Relaxed structures from a DFT study of the ligand transfer Cl* + Hacac → acac* + HCl, which hands acac to a top Cu atom (originally bonded to 3 Cl) on CuCl(110)

They can include metastable forms and reference structures, such as a clean host or a free molecule. Learned potentials proposed many of the starting structures, and made any amorphous part.

A slab (C5Cl40Cu40H8O2), relaxed in r2SCAN+rVV10 with the first 32 atoms held:
95
Lattice="13.0353 0 0 -4.3451 12.2898 0 0 0 27.5" pbc="T T F"
Cl 12.092 0.632 6
Cl 7.573 3.756 6.148
Cl -0.889 9.803 6.06
Cl 0.627 3.82 6.333
Cl 3.107 6.953 6.313
Cl 5.099 0.715 6.448
Cl 9.608 7.147 6.45
Cl 5.309 10.296 6.463
Cu 8.016 5.711 7.099
Cu 1.366 5.764 7.077
Cu 10.294 0.225 7.222
Cu 11.758 2.483 7.181
Cu 5.871 2.699 7.224
Cu 3.611 8.974 7.188
Cu -2.691 9.455 7.328
Cu -1.094 11.67 7.266
Cu 2.145 3.43 7.918
Cu 6.045 8.844 7.964
Cu 6.531 0.424 8.143
Cu -1.965 7.074 8.071
Cl 1.945 0.923 8.221
Cl 4.275 4.064 8.2
Cu 4.342 6.754 8.201
Cu 12.612 0.35 8.257
Cu 8.169 3.28 8.26
Cl 10.572 4.003 8.264
Cu -0.366 9.421 8.283
Cl 8.449 10.142 8.255
Cl 1.986 10.181 8.281
Cl 8.697 0.835 8.622
Cl 6.624 6.789 8.587
Cl 0.17 7.002 8.607
Cu 11.794 2.822 9.738
Cu 5.547 2.945 9.728
Cu 3.289 9.088 9.771
Cu -1.265 12.126 9.836
Cu -3.212 9.333 9.865
Cl 1.004 3.75 10.036
Cl 5.445 9.89 10.138
Cl 5.315 0.708 10.209
Cl 3.192 6.86 10.242
Cl 9.85 6.969 10.192
Cl 11.876 0.653 10.378
Cl 7.622 3.775 10.387
Cl -1.042 9.93 10.409
Cu 1.045 5.939 10.735
Cu 5.326 12.088 10.694
Cu 7.965 5.987 11.02
Cl 2.249 0.786 11.924
Cl 4.402 3.753 11.862
Cl 11.136 3.911 11.919
Cl 2.255 10.03 11.944
Cl 8.646 9.984 11.949
Cu 2.067 3.699 12.04
Cl 6.281 6.956 12.143
Cu 6.295 9.411 12.196
Cu 6.105 0.198 12.279
Cl 8.451 0.803 12.282
Cu 3.892 5.922 12.303
Cu 10.225 6.305 12.329
Cl -0.194 7.05 12.288
Cu 0.167 0.226 12.437
Cu 8.999 4 12.419
Cu 0.15 9.487 12.523
Cu 3.935 9.366 13.245
Cu 5.388 11.561 13.231
Cu -0.651 11.903 13.217
Cu -0.578 2.581 13.292
Cu 1.506 5.859 13.257
Cu 9.858 8.74 13.313
Cu 5.644 2.656 13.396
Cu 7.795 6.014 13.638
Cl 11.684 0.619 14
Cl 3.179 7.201 14.012
Cl 7.6 3.65 14.07
Cl 1.146 3.768 14.106
Cl -1.338 9.942 14.126
Cl 5.345 0.66 14.36
Cl 5.783 9.73 14.435
Cl 9.791 6.837 14.464
H 5.258 5.184 14.808
O 4.643 4.414 15.064
O 6.337 6.252 15.16
C 4.739 4.327 16.377
C 6.393 6.115 16.42
H 4.185 2.3 16.556
H 2.855 3.432 16.704
H 7.327 7.979 16.809
C 3.9 3.267 16.979
H 8.373 6.583 16.996
C 5.574 5.166 17.083
C 7.362 6.956 17.184
H 4.002 3.239 18.06
H 5.623 5.074 18.158
H 7.174 6.935 18.255

A slab (C5Cl40Cu40H8O2), relaxed in r2SCAN+rVV10 with the first 32 atoms held:
95
Lattice="13.0353 0 0 -4.3451 12.2898 0 0 0 27.5" pbc="T T F"
Cl 12.092 0.632 6
Cl 7.573 3.756 6.148
Cl -0.889 9.803 6.06
Cl 0.627 3.82 6.333
Cl 3.107 6.953 6.313
Cl 5.099 0.715 6.448
Cl 9.608 7.147 6.45
Cl 5.309 10.296 6.463
Cu 8.016 5.711 7.099
Cu 1.366 5.764 7.077
Cu 10.294 0.225 7.222
Cu 11.758 2.483 7.181
Cu 5.871 2.699 7.224
Cu 3.611 8.974 7.188
Cu -2.691 9.455 7.328
Cu -1.094 11.67 7.266
Cu 2.145 3.43 7.918
Cu 6.045 8.844 7.964
Cu 6.531 0.424 8.143
Cu -1.965 7.074 8.071
Cl 1.945 0.923 8.221
Cl 4.275 4.064 8.2
Cu 4.342 6.754 8.201
Cu 12.612 0.35 8.257
Cu 8.169 3.28 8.26
Cl 10.572 4.003 8.264
Cu -0.366 9.421 8.283
Cl 8.449 10.142 8.255
Cl 1.986 10.181 8.281
Cl 8.697 0.835 8.622
Cl 6.624 6.789 8.587
Cl 0.17 7.002 8.607
Cu 11.801 2.802 9.724
Cu 5.53 2.892 9.717
Cu 3.299 8.989 9.703
Cu -3.197 9.337 9.854
Cu -1.218 12.187 9.856
Cl 0.968 3.761 10.019
Cl 5.422 9.922 10.123
Cl 5.339 0.683 10.231
Cl 9.867 6.974 10.184
Cl 3.269 6.808 10.293
Cl 11.838 0.639 10.373
Cl 7.583 3.812 10.374
Cl -1.046 9.959 10.395
Cu 1.106 5.949 10.71
Cu 5.266 12.115 10.735
Cu 7.859 6.087 10.782
Cl 4.361 3.698 11.839
Cl 2.182 0.84 11.897
Cl 11.058 3.892 11.907
Cl 2.293 9.929 11.892
Cl 8.638 9.981 11.946
Cu 2.036 3.646 12.03
Cl 6.341 7.022 12.214
Cu 6.285 9.491 12.176
Cl 8.383 0.821 12.322
Cu 10.534 6.277 12.276
Cl -0.147 7.072 12.256
Cu 0.121 0.252 12.435
Cu 8.909 4.056 12.381
Cu 1.724 12.128 12.356
Cu 3.968 5.762 12.506
Cu 0.178 9.703 12.553
Cu 1.519 5.842 13.243
Cu 9.712 8.565 13.244
Cu -0.654 2.585 13.284
Cu 8.202 6.366 13.296
Cu 3.963 9.362 13.25
Cu 5.358 11.605 13.253
Cu -0.695 11.989 13.279
Cu 5.285 3.409 13.916
Cl 11.66 0.622 14.025
Cl 3.212 7.184 14.015
Cl -1.44 10.002 14.03
Cl 5.267 0.995 14.106
Cl 1.076 3.768 14.075
Cl 7.481 4.15 14.053
Cl 5.785 9.769 14.443
Cl 10.043 6.796 14.509
O 4.419 3.964 15.626
H 3.065 4.873 15.898
H 6.018 2.036 16.468
O 2.453 5.294 16.567
H 6.91 3.526 16.692
C 4.809 3.749 16.816
C 6.05 2.957 17.054
C 2.939 5.015 17.753
C 4.082 4.268 17.917
H 6.19 2.725 18.107
H 1.127 5.176 18.83
H 2.068 6.656 18.762
H 4.434 4.069 18.918
C 2.144 5.572 18.875
H 2.587 5.334 19.838

A slab (C5Cl39Cu40H7O2), relaxed in r2SCAN+rVV10 with the first 32 atoms held:
93
Lattice="13.0353 0 0 -4.3451 12.2898 0 0 0 27.5" pbc="T T F"
Cl 12.092 0.632 6
Cl 7.573 3.756 6.148
Cl -0.889 9.803 6.06
Cl 0.627 3.82 6.333
Cl 3.107 6.953 6.313
Cl 5.099 0.715 6.448
Cl 9.608 7.147 6.45
Cl 5.309 10.296 6.463
Cu 8.016 5.711 7.099
Cu 1.366 5.764 7.077
Cu 10.294 0.225 7.222
Cu 11.758 2.483 7.181
Cu 5.871 2.699 7.224
Cu 3.611 8.974 7.188
Cu -2.691 9.455 7.328
Cu -1.094 11.67 7.266
Cu 2.145 3.43 7.918
Cu 6.045 8.844 7.964
Cu 6.531 0.424 8.143
Cu -1.965 7.074 8.071
Cl 1.945 0.923 8.221
Cl 4.275 4.064 8.2
Cu 4.342 6.754 8.201
Cu 12.612 0.35 8.257
Cu 8.169 3.28 8.26
Cl 10.572 4.003 8.264
Cu -0.366 9.421 8.283
Cl 8.449 10.142 8.255
Cl 1.986 10.181 8.281
Cl 8.697 0.835 8.622
Cl 6.624 6.789 8.587
Cl 0.17 7.002 8.607
Cu 11.797 2.789 9.71
Cu 3.3 9.002 9.694
Cu 5.473 2.894 9.751
Cu -1.195 12.114 9.803
Cu -3.194 9.34 9.852
Cl 0.956 3.734 10.012
Cl 5.434 9.926 10.118
Cl 5.332 0.677 10.244
Cl 9.861 6.964 10.188
Cl 3.326 6.849 10.336
Cl 11.822 0.627 10.362
Cl 7.562 3.81 10.375
Cl -1.032 9.911 10.42
Cu 5.233 12.108 10.735
Cu 1.325 5.849 10.845
Cu 7.855 6.084 10.829
Cl 4.218 3.752 11.708
Cl 2.167 0.793 11.873
Cl 11.037 3.845 11.9
Cl 2.313 9.996 11.859
Cl 8.641 9.988 11.95
Cu 1.944 3.256 12.047
Cu 6.294 9.443 12.164
Cl 8.379 0.823 12.338
Cu 10.49 6.25 12.264
Cl -0.103 6.91 12.341
Cl 6.37 7.023 12.264
Cu 0.08 0.258 12.407
Cu 8.872 4.013 12.368
Cu 1.745 12.228 12.406
Cu 0.255 9.941 12.583
Cu 3.359 5.665 12.656
Cu -0.528 2.692 13.194
Cu 0.848 5.161 13.206
Cu 9.669 8.534 13.225
Cu 3.968 9.204 13.157
Cu 5.358 11.572 13.235
Cu 8.181 6.307 13.358
Cu -0.679 12.122 13.358
O 3.153 7.345 13.711
Cu 5.408 3.346 13.763
Cl 11.634 0.693 13.973
Cl -1.418 10.071 13.988
Cl 7.552 4.087 14.127
Cl 5.276 1.115 14.174
Cl 1.286 3.371 14.343
O 4.303 4.888 14.434
Cl 5.717 9.738 14.425
Cl 10.068 6.803 14.5
H 1.088 8.592 14.83
C 2.794 7.323 14.962
H 2.574 9.431 15.26
C 2.003 8.509 15.426
C 3.857 5.156 15.593
C 3.096 6.31 15.863
H 3.765 3.2 16.4
H 1.738 8.45 16.48
C 4.162 4.179 16.683
H 5.247 4.066 16.766
H 2.729 6.431 16.873
H 3.752 4.473 17.646

A slab (C5Cl40Cu40H8O2), relaxed in r2SCAN+rVV10 with the first 32 atoms held:
95
Lattice="13.0353 0 0 -4.3451 12.2898 0 0 0 27.5" pbc="T T F"
Cl 12.092 0.632 6
Cl 7.573 3.756 6.148
Cl -0.889 9.803 6.06
Cl 0.627 3.82 6.333
Cl 3.107 6.953 6.313
Cl 5.099 0.715 6.448
Cl 9.608 7.147 6.45
Cl 5.309 10.296 6.463
Cu 8.016 5.711 7.099
Cu 1.366 5.764 7.077
Cu 10.294 0.225 7.222
Cu 11.758 2.483 7.181
Cu 5.871 2.699 7.224
Cu 3.611 8.974 7.188
Cu -2.691 9.455 7.328
Cu -1.094 11.67 7.266
Cu 2.145 3.43 7.918
Cu 6.045 8.844 7.964
Cu 6.531 0.424 8.143
Cu -1.965 7.074 8.071
Cl 1.945 0.923 8.221
Cl 4.275 4.064 8.2
Cu 4.342 6.754 8.201
Cu 12.612 0.35 8.257
Cu 8.169 3.28 8.26
Cl 10.572 4.003 8.264
Cu -0.366 9.421 8.283
Cl 8.449 10.142 8.255
Cl 1.986 10.181 8.281
Cl 8.697 0.835 8.622
Cl 6.624 6.789 8.587
Cl 0.17 7.002 8.607
Cu 11.816 2.798 9.701
Cu 5.575 2.975 9.719
Cu 3.244 9.069 9.798
Cu -3.23 9.271 9.862
Cu -1.251 12.19 9.863
Cl 0.997 3.736 10.046
Cl 5.436 9.874 10.146
Cl 5.335 0.728 10.195
Cl 9.831 6.953 10.201
Cl 3.254 6.839 10.275
Cl 11.907 0.645 10.387
Cl 7.621 3.812 10.373
Cl -1.071 9.973 10.388
Cu 1.117 5.952 10.671
Cu 5.352 12.062 10.682
Cu 7.823 6.09 10.829
Cl 4.453 3.694 11.894
Cl 11.042 3.78 11.895
Cl 2.186 10.038 11.891
Cl 8.617 9.991 11.922
Cl 2.257 0.784 11.986
Cu 2.18 3.795 12.017
Cu 6.183 0.346 12.241
Cl 8.546 0.925 12.239
Cl -0.236 6.988 12.211
Cu 6.27 9.423 12.225
Cu 10.285 5.943 12.274
Cl 6.287 6.956 12.255
Cu 0.17 0.103 12.432
Cu 3.975 5.846 12.411
Cu 0.037 9.301 12.419
Cu 8.931 3.629 12.519
Cu 1.526 5.925 13.214
Cu 3.867 9.479 13.199
Cu 5.397 11.613 13.219
Cu 3.9 0.035 13.289
Cu -0.635 2.486 13.3
Cu -2.88 9.151 13.308
Cu 7.98 5.83 13.392
Cu 5.168 2.274 13.575
Cl 1.005 3.834 13.974
Cl 3.159 7.238 13.981
Cl 11.721 0.542 14.05
Cl 7.37 3.768 14.057
Cl 9.7 7.089 14.138
Cl -1.115 10.196 14.136
Cl 5.673 9.763 14.441
Cl 5.801 0.295 14.476
H 2.592 1.626 15.134
O 4.464 3.412 15.107
H 5.163 4.818 15.482
C 3.563 3.317 15.994
C 2.802 2.038 16.124
O 5.159 5.64 16.055
H 3.432 1.316 16.653
H 1.872 2.164 16.675
C 3.33 4.399 16.877
C 4.13 5.523 16.861
H 3.721 7.57 17.119
H 2.518 4.343 17.586
C 3.921 6.696 17.743
H 4.836 6.905 18.302
H 3.094 6.542 18.431

A slab (C5Cl40Cu40H8O2), relaxed in r2SCAN+rVV10 with the first 32 atoms held:
95
Lattice="13.0353 0 0 -4.3451 12.2898 0 0 0 27.5" pbc="T T F"
Cl 12.092 0.632 6
Cl 7.573 3.756 6.148
Cl -0.889 9.803 6.06
Cl 0.627 3.82 6.333
Cl 3.107 6.953 6.313
Cl 5.099 0.715 6.448
Cl 9.608 7.147 6.45
Cl 5.309 10.296 6.463
Cu 8.016 5.711 7.099
Cu 1.366 5.764 7.077
Cu 10.294 0.225 7.222
Cu 11.758 2.483 7.181
Cu 5.871 2.699 7.224
Cu 3.611 8.974 7.188
Cu -2.691 9.455 7.328
Cu -1.094 11.67 7.266
Cu 2.145 3.43 7.918
Cu 6.045 8.844 7.964
Cu 6.531 0.424 8.143
Cu -1.965 7.074 8.071
Cl 1.945 0.923 8.221
Cl 4.275 4.064 8.2
Cu 4.342 6.754 8.201
Cu 12.612 0.35 8.257
Cu 8.169 3.28 8.26
Cl 10.572 4.003 8.264
Cu -0.366 9.421 8.283
Cl 8.449 10.142 8.255
Cl 1.986 10.181 8.281
Cl 8.697 0.835 8.622
Cl 6.624 6.789 8.587
Cl 0.17 7.002 8.607
Cu 11.8 2.782 9.715
Cu 5.523 2.94 9.732
Cu 3.254 9.046 9.775
Cu -3.209 9.353 9.87
Cu -1.319 12.117 9.857
Cl 0.986 3.719 10.065
Cl 5.43 9.902 10.129
Cl 5.308 0.703 10.189
Cl 9.837 6.974 10.172
Cl 3.261 6.825 10.275
Cl 11.907 0.627 10.399
Cl 7.582 3.817 10.364
Cl -1.043 9.929 10.4
Cu 1.119 5.928 10.678
Cu 5.326 12.097 10.707
Cu 7.839 6.085 10.795
Cl 4.407 3.69 11.852
Cl 10.973 3.856 11.877
Cl 2.25 9.977 11.889
Cl 2.3 0.732 11.986
Cl 8.641 9.934 11.98
Cu 2.135 3.785 12.086
Cl -0.209 7.037 12.188
Cl 6.31 6.982 12.238
Cu 6.275 9.48 12.192
Cu 6.064 0.428 12.252
Cl 8.478 0.912 12.262
Cu 10.451 6.207 12.253
Cu 3.926 5.803 12.407
Cu 0.216 0.24 12.506
Cu 8.841 3.926 12.455
Cu 0.172 9.493 12.546
Cu 1.51 5.962 13.237
Cu 3.907 9.425 13.226
Cu 5.346 11.617 13.226
Cu -0.734 2.561 13.274
Cu 8.141 6.27 13.305
Cu 9.74 8.511 13.264
Cu -0.55 11.871 13.293
Cu 5.537 2.656 13.696
Cl 11.68 0.586 14.025
Cl 0.902 3.898 13.993
Cl 3.222 7.181 14.023
Cl 7.368 3.979 14.081
Cl -1.409 9.878 14.05
Cl 5.579 0.433 14.395
Cl 5.722 9.775 14.435
Cl 9.976 6.688 14.496
H 2.862 1.825 14.822
O 3.897 3.009 14.905
O 2.186 1.213 15.259
H 4.5 5.351 15.934
C 3.746 3.38 16.109
C 2.055 1.667 16.486
H 5.641 4.19 16.593
C 4.592 4.5 16.614
H 0.075 1.023 16.808
C 2.799 2.735 16.943
C 1.051 0.939 17.295
H -3.045 12.166 17.316
H 4.326 4.803 17.624
H 2.657 3.079 17.957
H 0.991 1.325 18.309

A slab (C5Cl40Cu40H8O2), relaxed in r2SCAN+rVV10 with the first 32 atoms held:
95
Lattice="13.0353 0 0 -4.3451 12.2898 0 0 0 27.5" pbc="T T F"
Cl 12.092 0.632 6
Cl 7.573 3.756 6.148
Cl -0.889 9.803 6.06
Cl 0.627 3.82 6.333
Cl 3.107 6.953 6.313
Cl 5.099 0.715 6.448
Cl 9.608 7.147 6.45
Cl 5.309 10.296 6.463
Cu 8.016 5.711 7.099
Cu 1.366 5.764 7.077
Cu 10.294 0.225 7.222
Cu 11.758 2.483 7.181
Cu 5.871 2.699 7.224
Cu 3.611 8.974 7.188
Cu -2.691 9.455 7.328
Cu -1.094 11.67 7.266
Cu 2.145 3.43 7.918
Cu 6.045 8.844 7.964
Cu 6.531 0.424 8.143
Cu -1.965 7.074 8.071
Cl 1.945 0.923 8.221
Cl 4.275 4.064 8.2
Cu 4.342 6.754 8.201
Cu 12.612 0.35 8.257
Cu 8.169 3.28 8.26
Cl 10.572 4.003 8.264
Cu -0.366 9.421 8.283
Cl 8.449 10.142 8.255
Cl 1.986 10.181 8.281
Cl 8.697 0.835 8.622
Cl 6.624 6.789 8.587
Cl 0.17 7.002 8.607
Cu 11.796 2.805 9.727
Cu 5.537 2.89 9.714
Cu 3.288 8.973 9.699
Cu -3.191 9.347 9.854
Cu -1.216 12.179 9.852
Cl 0.959 3.767 10.011
Cl 5.414 9.922 10.121
Cl 5.339 0.682 10.229
Cl 9.874 6.979 10.187
Cl 3.276 6.802 10.302
Cl 11.832 0.641 10.369
Cl 7.585 3.815 10.375
Cl -1.038 9.955 10.4
Cu 1.113 5.958 10.709
Cu 5.257 12.113 10.735
Cu 7.866 6.089 10.779
Cl 4.323 3.692 11.807
Cl 2.178 0.842 11.89
Cl 11.062 3.893 11.917
Cl 2.299 9.943 11.899
Cl 8.64 9.992 11.942
Cu 1.966 3.582 12.035
Cl 6.35 7.033 12.209
Cu 6.288 9.506 12.17
Cl 8.384 0.831 12.322
Cu 10.547 6.28 12.277
Cl -0.13 7.064 12.27
Cu 0.114 0.263 12.426
Cu 8.911 4.057 12.385
Cu 1.73 12.141 12.373
Cu 4.021 5.734 12.563
Cu 0.192 9.721 12.569
Cu 1.549 5.823 13.231
Cu 9.712 8.57 13.235
Cu 3.974 9.374 13.249
Cu -0.602 2.611 13.278
Cu 8.209 6.372 13.293
Cu 5.37 11.623 13.253
Cu -0.687 12.002 13.294
Cu 5.213 3.552 13.893
Cl 11.663 0.653 14.018
Cl 7.464 4.168 14.042
Cl 3.229 7.189 14.013
Cl -1.444 10.016 14.022
Cl 5.246 1.058 14.077
Cl 1.121 3.767 14.118
Cl 5.798 9.784 14.44
Cl 10.048 6.807 14.507
O 4.406 4.041 15.634
H 3.07 4.964 15.932
H 5.895 1.991 16.496
H 6.866 3.443 16.591
O 2.459 5.367 16.612
C 4.785 3.769 16.818
C 6.003 2.937 17.03
C 2.928 5.028 17.79
C 4.056 4.254 17.933
H 6.189 2.747 18.085
H 4.395 4.006 18.928
H 1.108 5.188 18.852
C 2.134 5.553 18.927
H 2.089 6.642 18.866
H 2.558 5.257 19.883

A slab (C5Cl39Cu40H7O2), relaxed in r2SCAN+rVV10 with the first 32 atoms held:
93
Lattice="13.0353 0 0 -4.3451 12.2898 0 0 0 27.5" pbc="T T F"
Cl 12.092 0.632 6
Cl 7.573 3.756 6.148
Cl -0.889 9.803 6.06
Cl 0.627 3.82 6.333
Cl 3.107 6.953 6.313
Cl 5.099 0.715 6.448
Cl 9.608 7.147 6.45
Cl 5.309 10.296 6.463
Cu 8.016 5.711 7.099
Cu 1.366 5.764 7.077
Cu 10.294 0.225 7.222
Cu 11.758 2.483 7.181
Cu 5.871 2.699 7.224
Cu 3.611 8.974 7.188
Cu -2.691 9.455 7.328
Cu -1.094 11.67 7.266
Cu 2.145 3.43 7.918
Cu 6.045 8.844 7.964
Cu 6.531 0.424 8.143
Cu -1.965 7.074 8.071
Cl 1.945 0.923 8.221
Cl 4.275 4.064 8.2
Cu 4.342 6.754 8.201
Cu 12.612 0.35 8.257
Cu 8.169 3.28 8.26
Cl 10.572 4.003 8.264
Cu -0.366 9.421 8.283
Cl 8.449 10.142 8.255
Cl 1.986 10.181 8.281
Cl 8.697 0.835 8.622
Cl 6.624 6.789 8.587
Cl 0.17 7.002 8.607
Cu 5.562 2.821 9.685
Cu 11.838 2.802 9.703
Cu 3.201 8.952 9.736
Cu 3.338 0.02 9.787
Cu -3.214 9.3 9.842
Cl 0.952 3.8 10.035
Cl 5.376 9.923 10.115
Cl 9.85 6.975 10.203
Cl 5.483 0.638 10.317
Cl 3.301 6.779 10.322
Cl 11.839 0.642 10.377
Cl 7.575 3.828 10.357
Cl -1.103 10.027 10.385
Cu 5.262 12.131 10.683
Cu 1.257 5.889 10.918
Cu 7.903 6.033 10.908
Cl 2.123 0.996 11.698
Cl 4.357 3.66 11.734
Cl 10.968 3.906 11.82
Cl 2.017 9.769 11.886
Cl 8.589 10.029 11.934
Cu 3.076 11.649 11.953
Cu 2.001 3.473 12.122
Cl 6.337 7.051 12.227
Cu 6.23 9.493 12.173
Cl 8.595 1.146 12.335
Cu 10.432 6.367 12.348
Cl -0.177 6.847 12.372
Cu 0.228 0.219 12.521
Cu 4.179 5.798 12.53
Cu -0.793 8.968 12.466
Cu 8.943 4.079 12.597
Cu 12.084 2.513 13.187
Cu 9.705 8.667 13.241
Cu 3.818 9.46 13.161
Cu 5.341 11.654 13.199
Cu 1.916 5.547 13.491
Cu 8.131 6.323 13.454
Cu 2.754 0.178 13.714
Cu 3.899 3.625 13.874
Cl 3.242 7.235 14.026
Cl 11.697 0.527 14.055
Cl 0.751 3.747 14.066
Cl 7.395 4.211 14.086
Cl -1.477 10.303 14.074
Cl 5.637 9.787 14.4
Cl 9.979 6.959 14.577
O 3.222 1.767 14.794
O 4.19 4.428 15.55
H 1.189 0.472 15.887
C 2.85 1.791 16.034
H -1.663 11.989 16.413
C 2.076 0.603 16.517
C 3.775 4.035 16.678
C 3.114 2.82 16.932
H 1.761 0.704 17.554
H 3.588 5.958 17.56
C 4.02 4.988 17.813
H 2.762 2.666 17.942
H 5.097 5.139 17.916
H 3.613 4.636 18.757

A slab (C5Cl39Cu40H7O2), relaxed in r2SCAN+rVV10 with the first 32 atoms held:
93
Lattice="13.0353 0 0 -4.3451 12.2898 0 0 0 27.5" pbc="T T F"
Cl 12.092 0.632 6
Cl 7.573 3.756 6.148
Cl -0.889 9.803 6.06
Cl 0.627 3.82 6.333
Cl 3.107 6.953 6.313
Cl 5.099 0.715 6.448
Cl 9.608 7.147 6.45
Cl 5.309 10.296 6.463
Cu 8.016 5.711 7.099
Cu 1.366 5.764 7.077
Cu 10.294 0.225 7.222
Cu 11.758 2.483 7.181
Cu 5.871 2.699 7.224
Cu 3.611 8.974 7.188
Cu -2.691 9.455 7.328
Cu -1.094 11.67 7.266
Cu 2.145 3.43 7.918
Cu 6.045 8.844 7.964
Cu 6.531 0.424 8.143
Cu -1.965 7.074 8.071
Cl 1.945 0.923 8.221
Cl 4.275 4.064 8.2
Cu 4.342 6.754 8.201
Cu 12.612 0.35 8.257
Cu 8.169 3.28 8.26
Cl 10.572 4.003 8.264
Cu -0.366 9.421 8.283
Cl 8.449 10.142 8.255
Cl 1.986 10.181 8.281
Cl 8.697 0.835 8.622
Cl 6.624 6.789 8.587
Cl 0.17 7.002 8.607
Cu 11.788 2.819 9.737
Cu 5.535 2.862 9.703
Cu 3.295 8.995 9.703
Cu -1.196 12.189 9.848
Cu -3.167 9.384 9.853
Cl 0.946 3.769 10.021
Cl 5.434 9.907 10.131
Cl 5.362 0.661 10.235
Cl 9.86 7 10.174
Cl 3.264 6.821 10.297
Cl 11.832 0.653 10.365
Cl 7.583 3.79 10.392
Cl -1.017 9.963 10.412
Cu 1.111 5.953 10.736
Cu 5.268 12.099 10.732
Cu 7.87 6.051 10.753
Cl 4.262 3.695 11.681
Cl 2.201 0.855 11.897
Cl 10.967 3.901 11.936
Cl 2.337 9.977 11.895
Cl 8.659 10.011 11.932
Cu 1.842 3.52 12.088
Cu 10.581 6.275 12.248
Cl 6.364 6.987 12.224
Cu 6.305 9.492 12.18
Cl 8.414 0.821 12.327
Cl -0.16 7.061 12.273
Cu 0.127 0.312 12.4
Cu 8.803 4.163 12.469
Cu 3.871 5.714 12.524
Cu 1.766 12.162 12.456
Cu 0.25 9.877 12.594
Cu -0.583 2.669 13.241
Cu 8.277 6.607 13.193
Cu 9.859 8.69 13.237
Cu 1.463 5.795 13.27
Cu 3.977 9.321 13.269
Cu 5.384 11.605 13.259
Cu -0.632 12.117 13.37
Cu 5.35 3.89 13.553
O 7.481 3.994 13.885
Cl 11.685 0.682 13.994
Cl 3.17 7.185 14.008
Cl -1.398 10.088 14.038
Cl 5.304 1.177 14.076
Cl 1.125 3.762 14.203
Cl 5.817 9.769 14.434
Cl 10.006 6.857 14.498
H 9.468 2.404 14.578
H 10.01 4.054 14.876
C 7.908 3.742 15.099
C 9.322 3.276 15.222
O 5 4.409 15.356
H 9.584 3.01 16.245
C 7.143 3.884 16.24
C 5.779 4.26 16.33
H 7.645 3.68 17.176
H 4.274 5.033 17.627
C 5.192 4.453 17.7
H 4.948 3.474 18.122
H 5.896 4.936 18.377

A slab (C5Cl39Cu40H7O2), relaxed in r2SCAN+rVV10 with the first 32 atoms held:
93
Lattice="13.0353 0 0 -4.3451 12.2898 0 0 0 27.5" pbc="T T F"
Cl 12.092 0.632 6
Cl 7.573 3.756 6.148
Cl -0.889 9.803 6.06
Cl 0.627 3.82 6.333
Cl 3.107 6.953 6.313
Cl 5.099 0.715 6.448
Cl 9.608 7.147 6.45
Cl 5.309 10.296 6.463
Cu 8.016 5.711 7.099
Cu 1.366 5.764 7.077
Cu 10.294 0.225 7.222
Cu 11.758 2.483 7.181
Cu 5.871 2.699 7.224
Cu 3.611 8.974 7.188
Cu -2.691 9.455 7.328
Cu -1.094 11.67 7.266
Cu 2.145 3.43 7.918
Cu 6.045 8.844 7.964
Cu 6.531 0.424 8.143
Cu -1.965 7.074 8.071
Cl 1.945 0.923 8.221
Cl 4.275 4.064 8.2
Cu 4.342 6.754 8.201
Cu 12.612 0.35 8.257
Cu 8.169 3.28 8.26
Cl 10.572 4.003 8.264
Cu -0.366 9.421 8.283
Cl 8.449 10.142 8.255
Cl 1.986 10.181 8.281
Cl 8.697 0.835 8.622
Cl 6.624 6.789 8.587
Cl 0.17 7.002 8.607
Cu 11.841 2.822 9.716
Cu 5.545 2.92 9.704
Cu 3.214 8.971 9.735
Cu -3.196 9.35 9.857
Cu -1.291 12.146 9.862
Cl 0.991 3.748 10.068
Cl 5.43 9.875 10.138
Cl 5.315 0.694 10.193
Cl 9.834 6.98 10.161
Cl 3.329 6.821 10.322
Cl 11.869 0.65 10.38
Cl 7.6 3.786 10.384
Cl -1.042 9.947 10.402
Cu 1.219 5.966 10.671
Cu 5.297 12.062 10.702
Cu 7.845 6.046 10.782
Cl 4.385 3.734 11.753
Cl 11.029 3.906 11.9
Cl 2.271 10.062 11.882
Cl 2.252 0.783 11.961
Cl 8.653 9.95 11.961
Cu 2.136 3.728 12.101
Cu 10.584 6.267 12.219
Cl -0.16 7.075 12.18
Cu 6.277 9.413 12.183
Cu 6.113 0.39 12.271
Cl 8.487 0.865 12.293
Cl 6.366 6.912 12.307
Cu 0.161 0.199 12.412
Cu 8.899 4.077 12.44
Cu 0.205 9.607 12.542
Cu 3.914 5.431 13.214
Cu 1.464 5.872 13.239
Cu 8.308 6.577 13.208
Cu 3.91 9.392 13.205
Cu 5.372 11.56 13.222
Cu -0.715 2.536 13.26
Cu 9.9 8.653 13.256
Cu -0.563 11.989 13.264
Cu 5.681 2.732 13.386
O 7.548 3.726 13.757
Cl 11.682 0.56 14.004
Cl 0.972 3.787 14.044
Cl 3.054 7.284 14.068
Cl -1.346 9.979 14.071
Cl 5.448 0.735 14.379
Cl 5.74 9.712 14.424
Cl 10.053 6.778 14.486
O 5.052 4.397 14.57
C 7.833 3.796 15.029
H 9.962 3.973 14.969
H 9.356 2.327 15.078
C 9.198 3.347 15.441
C 5.603 4.655 15.686
C 6.929 4.266 15.971
H 4.652 6.417 16.367
H 9.338 3.377 16.519
C 4.795 5.387 16.709
H 3.801 4.942 16.78
H 7.275 4.358 16.991
H 5.273 5.402 17.685
